Relaxed surfaces of LiInHg2S4 (I-42m)

Miller indices refer to the conventional cell with roughly a = 5.8 Å, c = 11.5 Å. A slab's termination, or an adsorbate's site, needn't be the most stable one. Unless it was free, the lattice is the bulk crystal's, which may come from another functional.

A (001) slab (6 Hg, 3 In, 3 Li and 12 S atoms), relaxed in r2SCAN:
24
Lattice="5.8341 0 0 0 5.8341 0 0 0 31.542" pbc="T T F"
Hg 0 2.917 8.361
S 4.236 1.244 8.588
S 1.598 4.59 8.588
Li 2.917 2.917 9.965
In 0 0 10.05
S 1.463 1.504 11.383
S 4.372 4.33 11.383
Hg 2.917 0 12.862
Hg 0 2.917 12.95
S 4.378 1.43 14.428
S 1.456 4.404 14.428
Li 0 0 15.771
In 2.917 2.917 15.771
S 1.456 1.43 17.114
S 4.378 4.404 17.114
Hg 0 2.917 18.592
Hg 2.917 0 18.68
S 4.372 1.504 20.159
S 1.463 4.33 20.159
In 0 0 21.492
Li 2.917 2.917 21.577
S 1.598 1.244 22.954
S 4.236 4.59 22.954
Hg 0 2.917 23.181

A (001) slab (6 Hg, 3 In, 3 Li and 12 S atoms), relaxed in r2SCAN with the first 12 atoms held:
24
Lattice="5.8341 0 0 0 5.8341 0 0 0 30.1977" pbc="T T F"
S 4.362 1.472 11.56
S 1.472 4.362 11.56
In 0 0 12.904
Li 2.917 2.917 12.904
S 1.472 1.472 14.248
S 4.362 4.362 14.248
Hg 2.917 0 15.771
Hg 0 2.917 15.771
S 4.389 1.445 17.294
S 1.445 4.389 17.294
Li 0 0 18.638
In 2.917 2.917 18.638
In 2.917 2.917 6.718
S 1.469 1.469 8.507
S 4.365 4.365 8.507
Li 0 0 9.535
Hg 2.917 0 9.955
Hg 0 2.917 9.955
S 1.481 1.481 20.008
S 4.353 4.353 20.008
Hg 2.917 0 21.563
Hg 0 2.917 21.563
S 5.097 0.737 22.934
S 0.737 5.097 22.934
